Relaxed point defects in Sc2Ti2O7 (C2/m)

Each is one defect in a periodic cell, named by the atoms that it adds and removes. Nearby atoms may have rearranged, and its site needn't be the most stable one. Unless it was free, the lattice is the bulk crystal's, which may come from another functional.

V in place of one Ti atom (O112Sc32Ti31V, atomic moments summing to 0.9 μB), relaxed in r2SCAN:
176
Lattice="1.8537 8.8922 -10.1736 -1.8537 8.8922 10.1736 10.8751 0 10.1624" pbc="T T T"
V 3.146 8.887 -8.206
O 1.434 8.898 -7.65
O 3.916 8.896 -6.479
Sc 0.93 6.109 -5.086
Sc 4.101 7.228 -5.102
Sc 4.1 10.557 -5.102
Sc 0.931 11.677 -5.085
O 2.201 7.351 -4.067
O 2.201 10.435 -4.065
O 1.111 4.437 -3.713
O 4.292 8.892 -3.737
O 1.111 13.348 -3.711
Ti 2.185 8.892 -3.081
Ti 8.548 8.893 -3.083
O 6.829 8.892 -2.551
O 0.468 8.892 -2.54
Ti 1.925 4.43 -2.001
Ti 5.108 8.891 -2.023
Ti 1.926 13.353 -2
O 3.002 8.892 -1.37
O 9.368 8.892 -1.373
O 1.9 2.891 -0.997
O 1.91 5.974 -1.019
O 5.091 7.352 -1.031
O 5.092 10.43 -1.03
O 1.909 11.808 -1.021
O 1.901 14.891 -0.992
Sc 0 6.112 0
Sc 6.368 6.119 -0.006
Sc 3.184 7.224 -0.007
Sc 9.549 7.228 -0.004
Sc 3.184 10.559 -0.007
Sc 9.55 10.555 -0.004
Sc 0 11.67 0.001
Sc 6.369 11.664 -0.007
O 4.457 2.908 1.017
O 4.459 5.99 1.016
O 1.276 7.353 1.017
O 7.644 7.352 1.016
O 1.277 10.431 1.018
O 7.646 10.433 1.017
O 4.459 11.795 1.015
O 4.459 14.877 1.018
O 1.282 1.544 1.079
O 1.27 16.243 1.078
O 9.737 8.891 1.347
O 0.181 4.447 1.368
O 6.547 4.449 1.357
O 3.371 8.892 1.357
O 0.181 13.336 1.367
O 6.548 13.334 1.357
Ti 4.439 4.451 2.006
Ti 1.258 8.892 2.01
Ti 7.639 8.892 2.008
Ti 4.439 13.333 2.006
O 2.719 4.453 2.538
O -0.463 8.892 2.542
O 5.915 8.892 2.543
O 2.719 13.332 2.536
Ti 7.363 4.444 3.069
Ti 1.001 4.458 3.079
Ti 4.194 8.892 3.066
Ti 10.607 8.894 3.05
Ti 1.002 13.327 3.078
Ti 7.363 13.339 3.069
O 5.255 4.448 3.717
O 2.078 8.892 3.719
O 8.456 8.893 3.714
O 5.255 13.336 3.717
O 10.548 7.345 4.045
O 10.549 10.438 4.046
O 4.158 1.539 4.061
O 0.984 2.927 4.077
O 7.341 2.903 4.058
O 0.981 5.999 4.063
O 7.352 5.984 4.057
O 4.17 7.353 4.06
O 4.171 10.43 4.061
O 0.981 11.786 4.062
O 7.351 11.799 4.056
O 0.985 14.859 4.075
O 7.342 14.88 4.059
O 4.156 16.244 4.06
Sc 5.432 2.777 5.081
Sc -0.928 6.12 5.092
Sc 5.444 6.115 5.082
Sc 2.262 7.228 5.083
Sc 8.637 7.226 5.066
Sc 2.261 10.557 5.083
Sc 8.636 10.558 5.066
Sc -0.927 11.665 5.092
Sc 5.444 11.669 5.082
Sc 5.432 15.007 5.082
O 6.71 1.54 6.101
O 3.519 2.909 6.101
O 9.892 2.904 6.1
O 3.532 5.987 6.104
O 9.898 5.981 6.097
O 0.352 7.353 6.113
O 6.723 7.353 6.096
O 0.353 10.433 6.113
O 6.724 10.432 6.097
O 3.531 11.799 6.103
O 9.897 11.804 6.096
O 3.519 14.877 6.102
O 9.892 14.882 6.101
O 6.708 16.246 6.099
O 5.619 4.443 6.445
O 2.443 8.893 6.448
O 8.813 8.892 6.437
O 5.619 13.341 6.445
Ti 3.508 4.446 7.094
Ti 9.877 4.443 7.091
Ti 0.332 8.892 7.1
Ti 6.705 8.892 7.084
Ti 3.507 13.339 7.094
Ti 9.876 13.342 7.09
O 8.158 4.444 7.622
O 1.791 4.466 7.642
O -1.388 8.891 7.634
O 4.982 8.892 7.617
O 1.79 13.319 7.641
O 8.157 13.339 7.622
Ti 6.438 4.441 8.155
Ti 3.266 8.892 8.154
Ti 9.623 8.891 8.151
Ti 6.437 13.341 8.155
O 4.33 4.442 8.804
O 10.691 4.435 8.807
O 1.151 8.891 8.81
O 7.513 8.891 8.799
O 4.329 13.342 8.803
O 10.69 13.347 8.807
O 6.421 2.901 9.144
O 6.421 5.981 9.147
O 9.602 7.349 9.14
O 3.24 7.351 9.147
O 3.241 10.431 9.148
O 9.602 10.432 9.141
O 6.419 11.8 9.146
O 6.421 14.88 9.145
O 9.611 1.533 9.154
O 9.609 16.246 9.151
Sc 10.869 2.777 10.182
Sc 4.515 6.108 10.168
Sc 1.348 7.227 10.169
Sc 7.692 7.225 10.165
Sc 1.342 10.557 10.171
Sc 7.691 10.557 10.164
Sc 4.514 11.675 10.168
Sc 10.865 15.001 10.175
O 8.965 2.912 11.189
O 8.968 5.991 11.188
O 5.782 7.352 11.188
O 5.781 10.431 11.189
O 8.967 11.793 11.187
O 8.967 14.872 11.188
O 1.508 8.889 11.52
O 7.872 8.892 11.528
Ti 8.948 4.453 12.181
Ti 5.754 8.892 12.18
Ti 8.948 13.33 12.18
O 7.229 4.455 12.711
O 4.032 8.89 12.705
O 7.229 13.329 12.711
Ti 2.309 8.892 13.245
Ti 8.691 8.892 13.237
O 9.766 4.458 13.89
O 6.577 8.892 13.887
O 9.766 13.327 13.889
O 8.672 7.354 14.23
O 8.673 10.429 14.231
Sc 6.763 7.225 15.251
Sc 6.763 10.559 15.251
O 6.95 8.892 16.616
Ti 7.767 8.891 18.328

Pd in place of one Sc atom (O42PdSc11Ti12, charge -1), relaxed in r2SCAN:
66
Lattice="-0.9268 8.8922 5.0868 -0.9268 -8.8922 5.0868 9.5466 4.4461 -0.0084" pbc="T T T"
O 1.236 1.221 0.603
O 4.535 2.775 1.136
O 3.386 -0.021 1.346
O 6.512 4.421 1.343
Ti 1.237 -0.054 1.911
Ti 4.407 4.384 1.995
O 9.072 4.441 2.446
O 5.912 -0.017 2.56
O 2.698 4.331 2.554
Ti 7.368 4.441 3.039
Ti 1.043 -4.321 3.08
Ti 4.177 0.005 3.064
Ti 0.964 4.432 3.08
O 2.058 0.032 3.662
O 8.487 -0.048 3.674
O 5.248 4.466 3.695
O 8.432 8.863 3.78
O 0.888 -2.745 3.946
O 4.149 1.552 4.042
O 0.939 2.832 4.026
O 7.348 2.901 4.018
O 4.22 7.391 4.029
O 7.241 -2.868 4.123
O 4.126 -1.529 4.056
O 7.391 5.921 4.111
O 1.005 5.985 4.058
O 1.29 -5.593 4.411
Pd -0.574 -6.326 4.496
Sc 2.226 -1.644 5.046
Sc 2.246 1.658 5.047
Sc 2.31 -7.239 5.101
Sc 5.391 -2.769 5.122
Sc 8.575 1.619 5.096
Sc -0.905 2.759 5.1
Sc 5.426 2.782 5.056
Sc -0.919 6.075 5.09
Sc 5.456 6.107 5.053
Sc 2.288 7.219 5.052
Sc 5.45 11.657 5.072
O 3.416 -3.005 6.026
O 6.63 1.469 5.967
O 0.324 -1.537 6.095
O 3.497 2.932 6.072
O 3.573 6 6.066
O 6.709 7.322 6.102
O 6.711 10.39 6.076
O 0.393 1.563 6.174
O 0.402 7.23 6.166
O 6.355 -1.565 6.353
O 2.483 -0.018 6.416
O -0.727 4.416 6.46
O 5.624 4.435 6.453
O -0.845 -4.299 6.573
Ti 0.324 -0.013 7.106
Ti 6.705 -0.015 7.094
Ti 3.542 4.458 7.07
Ti 6.699 8.854 7.081
O 8.142 4.492 7.613
O 1.815 4.58 7.59
O 5.019 0.306 7.805
Ti 3.303 0.06 8.132
Ti 6.426 4.492 8.195
O 1.168 -0.006 8.785
O 4.331 4.428 8.789
O 3.164 1.63 9.108
O 6.467 2.954 9.19

Pd in place of one Sc atom (O42PdSc11Ti12, charge +3), loosely relaxed in r2SCAN:
66
Lattice="-0.9268 8.8922 5.0868 -0.9268 -8.8922 5.0868 9.5466 4.4461 -0.0084" pbc="T T T"
O 1.227 1.542 0.959
O 4.503 2.865 0.993
O 3.313 0.017 1.368
O 6.455 4.496 1.38
Ti 1.172 -0.006 1.992
Ti 4.377 4.39 2.034
O 9.003 4.398 2.46
O 5.849 -0.014 2.587
O 2.67 4.256 2.55
Ti 1 -4.331 3.063
Ti 4.106 0.015 3.088
Ti 0.963 4.395 3.068
Ti 7.306 4.419 3.074
O 8.373 8.867 3.609
O 1.977 0.047 3.716
O 8.404 -0.026 3.722
O 5.203 4.424 3.737
O 0.848 -2.791 4.028
O 7.264 2.859 4.044
O 0.971 5.952 4.035
O 4.022 -1.511 4.116
O 4.081 1.554 4.077
O 0.904 2.907 4.109
O 7.32 5.957 4.058
O 4.168 7.358 4.088
O 1.045 -5.843 4.18
Pd -0.746 -6.015 4.994
Sc 5.425 6.105 5.047
Sc 2.299 -7.252 5.109
Sc 2.135 -1.618 5.071
Sc 2.212 1.721 5.085
Sc 8.537 1.687 5.077
Sc 5.394 2.729 5.071
Sc -0.918 6.084 5.064
Sc 2.231 7.213 5.082
Sc 8.553 7.244 5.061
Sc 5.458 11.679 5.128
Sc 5.192 -2.66 5.294
O 6.919 -1.663 5.778
O 6.641 7.42 6.045
O 6.663 1.446 6.115
O 3.522 5.937 6.097
O 0.327 7.338 6.085
O 6.711 10.466 6.11
O 3.339 -2.916 6.167
O 0.106 -1.426 6.198
O 0.244 1.595 6.182
O 3.502 2.965 6.154
O -0.718 -4.527 6.364
O 2.309 0.03 6.468
O 5.738 4.373 6.466
O -0.73 4.473 6.452
Ti 6.688 -0.15 6.967
Ti 0.417 0.087 7.126
Ti 6.618 8.907 7.082
Ti 3.511 4.488 7.151
O 4.925 -0.453 7.263
O 1.86 4.494 7.865
Ti 3.321 -0.053 8.129
Ti 6.352 4.393 8.164
O -1.323 0.43 8.281
O 7.434 6.095 8.525
O 1.226 0.01 8.825
O 4.584 4.763 8.848
O 6.403 2.841 9.019
O 3.407 1.492 9.083

Pd in place of one Sc atom (O42PdSc11Ti12, charge -3), loosely relaxed in r2SCAN:
66
Lattice="-0.9268 8.8922 5.0868 -0.9268 -8.8922 5.0868 9.5466 4.4461 -0.0084" pbc="T T T"
O 4.52 2.847 1.065
O 1.522 1.577 1.152
O 6.583 4.414 1.317
O 3.434 -0.083 1.367
Ti 1.245 0.015 2.016
Ti 4.428 4.419 1.989
O 2.696 4.374 2.468
O 5.944 0.011 2.576
O -0.384 -0.449 2.756
Ti 0.976 4.423 3.046
Ti 7.447 4.418 3.008
Ti 0.984 -4.467 3.095
Ti 4.211 -0.012 3.057
O 8.551 0.153 3.599
O 2.096 -0.004 3.723
O 5.225 4.487 3.678
O 8.449 8.891 3.746
O 7.103 -2.873 3.853
O 4.14 -1.565 4.021
O 4.13 1.565 4.01
O 7.232 2.907 4.03
O 4.216 7.321 3.992
O 1.001 2.881 4.086
O 1.055 5.917 4.102
O 7.42 5.916 4.063
O 1.079 -2.984 4.198
Sc 5.423 -2.826 5.009
Sc 8.614 1.692 5
Sc 5.393 2.795 5.037
Sc 2.291 -7.234 5.085
Sc 2.265 -1.653 5.09
Sc 2.256 1.656 5.068
Sc -0.894 2.782 5.065
Sc -0.908 6.105 5.079
Sc 5.484 6.1 5.052
Sc 2.294 7.214 5.072
Sc 5.466 11.643 5.061
O 6.582 1.475 5.946
O 0.325 -1.417 6.02
O 0.352 7.435 5.984
O 3.513 -2.942 6.081
O 0.38 1.564 6.127
O 3.471 2.937 6.085
O 3.642 6.05 6.085
O 6.737 7.332 6.066
O 6.732 10.405 6.08
O 6.322 -1.531 6.229
Pd 8.252 -2.234 6.306
O -0.728 4.419 6.407
O 5.628 4.421 6.396
O 2.504 0.01 6.452
O -0.815 -4.051 6.567
Ti 0.33 0.034 7.117
Ti 6.755 0.017 7.054
Ti 3.442 4.491 7.06
Ti 6.743 8.872 7.087
O 1.727 4.75 7.397
O -1.377 0.041 7.647
O 5.047 0.201 7.781
Ti 6.411 4.485 8.12
Ti 3.333 0.01 8.153
O 1.174 -0.04 8.814
O 4.207 4.333 8.765
O 0.42 2.894 8.959
O 3.243 1.515 9.192
O 6.438 2.942 9.166

Pd in place of one Sc atom (O42PdSc11Ti12, charge -2, atomic moments summing to 1 μB), relaxed in r2SCAN:
66
Lattice="-0.9268 8.8922 5.0868 -0.9268 -8.8922 5.0868 9.5466 4.4461 -0.0084" pbc="T T T"
O 1.32 1.35 0.859
O 4.55 2.752 1.167
O 6.525 4.409 1.335
O 3.418 -0.077 1.372
Ti 1.267 -0.045 1.964
Ti 4.412 4.371 2.001
O 2.695 4.323 2.531
O 9.079 4.408 2.495
O 5.931 -0.021 2.578
Ti 7.376 4.455 3.036
Ti 1.025 -4.335 3.086
Ti 4.201 -0.007 3.076
Ti 0.96 4.416 3.061
O 8.499 0.149 3.629
O 2.08 0.021 3.708
O 5.24 4.469 3.693
O 8.435 8.855 3.756
O 7.155 -2.895 4.023
O 0.962 -2.759 3.993
O 4.15 1.555 4.04
O 0.944 2.835 4.037
O 1.011 5.963 4.043
O 4.213 7.379 4.014
O 4.139 -1.543 4.064
O 7.343 2.948 4.065
O 7.378 5.958 4.073
O 1.443 -5.641 4.263
Pd -0.569 -6.365 4.368
Sc 2.293 -7.243 5.135
Sc 5.394 -2.795 5.101
Sc 2.249 -1.647 5.082
Sc 8.587 1.645 5.091
Sc 2.243 1.653 5.059
Sc -0.911 2.764 5.106
Sc 5.422 2.785 5.056
Sc -0.921 6.075 5.073
Sc 5.461 6.117 5.054
Sc 2.279 7.208 5.06
Sc 5.441 11.648 5.065
O 3.437 -3.014 6.042
O 6.624 1.464 5.962
O 0.363 -1.547 6.12
O 3.493 2.923 6.074
O 3.599 6.019 6.055
O 0.38 7.277 6.101
O 6.719 7.304 6.111
O 6.704 10.387 6.055
O 0.377 1.542 6.159
O 6.356 -1.576 6.324
O 2.495 -0.003 6.438
O -0.739 4.413 6.429
O 5.61 4.431 6.424
O -0.846 -4.303 6.553
Ti 0.311 -0.019 7.123
Ti 6.712 -0.028 7.071
Ti 3.494 4.467 7.052
Ti 6.72 8.869 7.081
O 1.763 4.662 7.427
O 8.128 4.416 7.573
O 5.029 0.288 7.804
Ti 3.311 0.057 8.145
Ti 6.393 4.476 8.162
O 1.143 -0.008 8.811
O 4.263 4.382 8.771
O 3.17 1.601 9.136
O 6.445 2.949 9.187

Pd in place of one Sc atom (O112PdSc31Ti32, charge +1), relaxed in r2SCAN:
176
Lattice="1.8537 8.8922 -10.1736 -1.8537 8.8922 10.1736 10.8751 0 10.1624" pbc="T T T"
Ti 3.048 8.882 -8.147
O 3.909 8.874 -6.453
Sc 4.095 7.206 -5.092
Sc 4.106 10.532 -5.075
O 2.196 7.325 -4.055
O 2.189 10.401 -4.069
O 1.092 4.432 -3.689
O 4.297 8.868 -3.721
O 1.111 13.318 -3.73
Ti 2.174 8.867 -3.068
Ti 8.569 8.878 -3.079
O 6.857 8.867 -2.517
O 3.641 13.324 -2.543
Ti 1.92 4.448 -2.014
Ti 5.123 8.876 -2.015
Ti 1.922 13.327 -2.01
O 3.003 8.881 -1.366
O 9.424 8.946 -1.366
O 1.862 6.004 -1.079
O 1.755 2.892 -0.973
O 5.087 7.332 -1.033
O 5.101 10.412 -1.018
O 1.906 11.787 -1.022
O 1.909 14.867 -1.012
Sc 6.371 6.11 -0.005
Sc 3.18 7.219 -0.012
Sc 9.56 7.226 -0.012
Sc 3.186 10.551 -0.005
Sc 9.572 10.555 -0.012
Sc 6.368 11.655 0
O 1.137 1.558 1.038
O 4.43 2.907 1.001
O 4.448 5.975 1.009
O 1.287 7.337 1.021
O 7.648 7.356 1.004
O 1.277 10.424 1.024
O 7.673 10.437 1.014
O 4.453 11.798 1.012
O 4.443 14.886 1.032
O 1.255 16.239 1.034
O 0.296 4.425 1.303
O 6.541 4.432 1.357
O 3.367 8.875 1.354
O 9.742 8.895 1.358
O 0.177 13.325 1.369
O 6.536 13.333 1.356
Ti 4.459 4.438 2.003
Ti 1.258 8.884 2.01
Ti 7.621 8.891 1.998
Ti 4.428 13.335 2.009
O 9.086 13.185 2.429
O 5.9 8.903 2.514
O 2.754 4.416 2.586
O 12.241 8.828 2.592
O 2.716 13.328 2.557
Ti 1.037 4.408 3.08
Ti 7.363 4.424 3.072
Ti 4.185 8.88 3.065
Ti 10.509 8.87 3.09
Ti 0.992 13.322 3.079
Ti 7.365 13.3 3.055
O 5.265 4.424 3.72
O 2.075 8.879 3.717
O 8.428 8.874 3.717
O 5.267 13.328 3.714
O 10.513 10.426 4.049
O 4.158 1.511 4.069
O 0.984 2.886 4.078
O 7.343 2.88 4.056
O 0.992 5.952 4.053
O 7.343 5.963 4.068
O 4.173 7.339 4.052
O 10.502 7.328 4.08
O 4.163 10.419 4.061
O 0.974 11.78 4.069
O 7.339 11.771 4.052
O 7.383 14.826 4.053
O 0.964 14.861 4.07
O 4.155 16.232 4.077
Sc 5.434 2.758 5.082
Sc -0.918 6.097 5.083
Sc 5.434 6.094 5.083
Sc 11.786 6.099 5.084
Sc 2.266 7.201 5.071
Sc 8.603 7.202 5.095
Sc 2.256 10.542 5.078
Sc 8.611 10.542 5.088
Sc 11.798 11.645 5.082
Sc 5.434 11.654 5.082
Sc 5.435 14.986 5.082
O 6.71 1.511 6.097
O 3.525 2.881 6.109
O 9.885 2.888 6.088
O 3.526 5.965 6.1
O 9.879 5.955 6.114
O 0.368 7.326 6.084
O 6.695 7.342 6.113
O 0.352 10.425 6.118
O 6.704 10.421 6.108
O 3.526 11.776 6.11
O 9.892 11.782 6.096
O 3.486 14.828 6.112
O 9.905 14.861 6.096
O 6.713 16.233 6.087
O 5.602 4.423 6.445
O 2.44 8.874 6.449
O 8.792 8.879 6.449
O 5.6 13.327 6.451
Ti 3.504 4.425 7.093
Ti 9.829 4.41 7.086
Ti 0.359 8.868 7.075
Ti 6.682 8.882 7.102
Ti 3.507 13.302 7.109
Ti 9.876 13.323 7.087
O 8.11 4.418 7.569
O -1.374 8.812 7.571
O 11.331 8.868 7.633
O 8.152 13.328 7.609
O 4.967 8.9 7.652
O 1.788 13.191 7.746
Ti 6.407 4.438 8.161
Ti 3.246 8.89 8.169
Ti 9.608 8.884 8.157
Ti 6.439 13.335 8.159
O 4.326 4.432 8.808
O 1.125 8.896 8.807
O 7.501 8.877 8.812
O 4.336 13.334 8.809
O 10.691 13.326 8.798
O 10.564 4.425 8.865
O 9.737 1.556 9.123
O 9.58 7.336 9.145
O 9.592 10.422 9.145
O 6.427 14.885 9.137
O 9.611 16.237 9.134
O 6.438 2.906 9.162
O 6.42 5.974 9.156
O 3.218 7.353 9.161
O 3.197 10.436 9.151
O 6.415 11.796 9.153
Pd 10.871 2.863 10.163
Sc 4.497 6.11 10.171
Sc 10.871 6.144 10.164
Sc 1.309 7.226 10.179
Sc 7.687 7.219 10.177
Sc 1.295 10.556 10.176
Sc 7.683 10.551 10.172
Sc 4.5 11.655 10.165
Sc 10.872 11.657 10.165
Sc 10.872 14.99 10.165
O 9.111 2.89 11.135
O 9.002 6.003 11.244
O 5.78 7.334 11.197
O 5.768 10.414 11.186
O 8.962 11.789 11.188
O 8.961 14.87 11.183
O 1.444 8.946 11.531
O 7.864 8.88 11.532
Ti 8.953 4.445 12.178
Ti 5.744 8.877 12.181
Ti 8.945 13.328 12.177
O 4.011 8.867 12.684
O 10.411 8.869 12.695
O 7.226 13.324 12.71
Ti 2.299 8.878 13.245
Ti 8.693 8.867 13.235
O 9.779 4.432 13.855
O 6.571 8.869 13.887
O 9.757 13.319 13.897
O 8.672 7.325 14.221
O 8.679 10.401 14.236
Sc 6.762 10.533 15.243
Sc 9.945 11.646 15.248
Sc 6.773 7.205 15.257
O 6.959 8.874 16.618
Ti 7.821 8.879 18.312

Pd in place of one Sc atom (O112PdSc31Ti32, atomic moments summing to 1 μB), relaxed in r2SCAN:
176
Lattice="1.8537 8.8922 -10.1736 -1.8537 8.8922 10.1736 10.8751 0 10.1624" pbc="T T T"
Ti 3.085 8.879 -8.161
O 1.389 8.852 -7.598
O 3.932 8.877 -6.456
Sc 0.927 6.104 -5.092
Sc 4.114 7.213 -5.094
Sc 4.105 10.547 -5.094
Sc 0.932 11.659 -5.087
O 2.204 7.334 -4.065
O 2.2 10.415 -4.061
O 1.11 4.442 -3.715
O 4.294 8.876 -3.731
O 1.116 13.328 -3.72
Ti 2.187 8.875 -3.074
Ti 8.556 8.869 -3.097
O 6.835 8.867 -2.566
O 0.467 8.875 -2.537
O 3.653 13.329 -2.547
Ti 1.919 4.474 -2.021
Ti 5.12 8.878 -2.026
Ti 1.935 13.329 -2.011
O 3.011 8.887 -1.367
O 9.36 8.878 -1.379
O 1.863 2.892 -1.029
O 1.896 6.004 -1.041
O 5.098 7.339 -1.032
O 5.11 10.416 -1.032
O 1.917 11.787 -1.026
O 1.916 14.866 -1.017
Pd 0.098 2.836 -0.062
Sc 0 6.137 0.024
Sc 6.373 6.106 -0.005
Sc 3.194 7.228 -0.004
Sc 9.559 7.216 -0.012
Sc 3.199 10.557 -0.009
Sc 9.613 10.559 -0.035
Sc 0.008 11.663 -0.001
Sc 6.389 11.652 -0.012
Sc 0 14.998 0
O 1.241 1.523 1.015
O 4.447 2.902 1.007
O 4.458 5.979 1.014
O 7.649 7.349 1.009
O 1.293 7.378 1.005
O 1.294 10.443 1.026
O 7.673 10.429 1.005
O 4.475 11.788 1.011
O 4.464 14.87 1.021
O 1.276 16.229 1.026
O 9.751 8.893 1.348
O 6.562 13.327 1.347
O 6.552 4.433 1.355
O 0.223 4.593 1.436
O 3.384 8.892 1.357
O 0.19 13.326 1.366
Ti 4.448 4.438 2.007
Ti 1.271 8.903 2.012
Ti 7.639 8.894 1.993
Ti 4.453 13.324 2.004
O 9.124 13.151 2.438
O -0.452 8.889 2.534
O 5.917 8.901 2.524
O 2.735 13.324 2.546
O 2.749 4.431 2.581
Ti 7.415 13.293 3.036
Ti 7.371 4.429 3.067
Ti 1.026 4.455 3.109
Ti 4.202 8.889 3.067
Ti 10.537 8.877 3.071
Ti 1.012 13.326 3.072
O 5.271 4.432 3.717
O 2.088 8.891 3.721
O 8.444 8.879 3.712
O 5.28 13.321 3.707
O 7.351 11.771 4.048
O 7.403 14.826 4.03
O 4.166 1.523 4.06
O 0.975 2.886 4.071
O 7.349 2.885 4.051
O 0.999 5.992 4.092
O 7.355 5.968 4.06
O 4.182 7.349 4.058
O 10.52 7.332 4.058
O 4.175 10.427 4.062
O 10.531 10.421 4.053
O 0.989 11.786 4.061
O 0.988 14.863 4.065
O 4.169 16.226 4.055
Sc 5.442 2.761 5.077
Sc -0.914 6.112 5.101
Sc 5.446 6.099 5.079
Sc 2.276 7.227 5.092
Sc 8.62 7.209 5.082
Sc 8.627 10.547 5.078
Sc 2.263 10.553 5.084
Sc -0.92 11.655 5.082
Sc 5.449 11.661 5.077
Sc 5.452 14.982 5.06
O 6.716 1.522 6.097
O 3.53 2.893 6.098
O 9.896 2.9 6.076
O 3.542 5.978 6.106
O 9.895 5.969 6.103
O 0.372 7.342 6.117
O 6.713 7.342 6.102
O 0.357 10.431 6.109
O 6.718 10.426 6.104
O 3.534 11.791 6.106
O 9.897 11.788 6.098
O 3.529 14.854 6.098
O 9.903 14.871 6.102
O 6.719 16.222 6.071
O 5.621 4.427 6.439
O 8.806 8.88 6.441
O 5.622 13.329 6.441
O 2.451 8.892 6.451
Ti 3.517 4.432 7.088
Ti 9.862 4.423 7.083
Ti 0.341 8.886 7.098
Ti 6.696 8.884 7.09
Ti 3.514 13.325 7.096
Ti 9.883 13.328 7.088
O 8.144 4.441 7.593
O -1.377 8.849 7.6
O 4.978 8.89 7.633
O 8.162 13.328 7.618
O 1.786 13.292 7.666
Ti 6.434 4.438 8.153
Ti 3.258 8.886 8.163
Ti 9.621 8.885 8.153
Ti 6.444 13.33 8.151
O 4.338 4.428 8.799
O 10.655 4.466 8.814
O 1.148 8.887 8.815
O 7.51 8.889 8.8
O 4.331 13.331 8.801
O 10.699 13.327 8.799
O 9.567 1.528 9.03
O 6.418 5.982 9.138
O 3.237 7.344 9.149
O 9.606 10.425 9.141
O 6.42 11.792 9.143
O 6.425 14.868 9.142
O 9.601 16.224 9.148
O 6.45 2.905 9.151
O 9.592 7.351 9.151
O 3.227 10.428 9.151
Sc 4.512 6.102 10.162
Sc 1.329 7.214 10.175
Sc 7.686 7.219 10.162
Sc 1.323 10.54 10.183
Sc 7.696 10.555 10.163
Sc 4.511 11.661 10.164
O 9.169 2.886 11.114
O 8.948 5.985 11.205
O 5.784 7.341 11.187
O 5.785 10.423 11.182
O 8.973 11.789 11.183
O 8.971 14.868 11.194
O 1.501 8.903 11.531
O 7.878 8.886 11.522
Ti 9.015 4.428 12.157
Ti 5.767 8.883 12.173
Ti 8.956 13.326 12.177
O 4.044 8.882 12.702
O 7.236 13.322 12.71
Ti 2.326 8.88 13.244
Ti 8.702 8.878 13.228
O 9.764 4.448 13.897
O 6.59 8.876 13.876
O 9.773 13.326 13.889
O 8.69 7.343 14.226
O 8.685 10.413 14.226
Sc 6.781 7.206 15.238
Sc 6.769 10.541 15.244
O 6.944 8.869 16.589
Ti 7.777 8.865 18.297
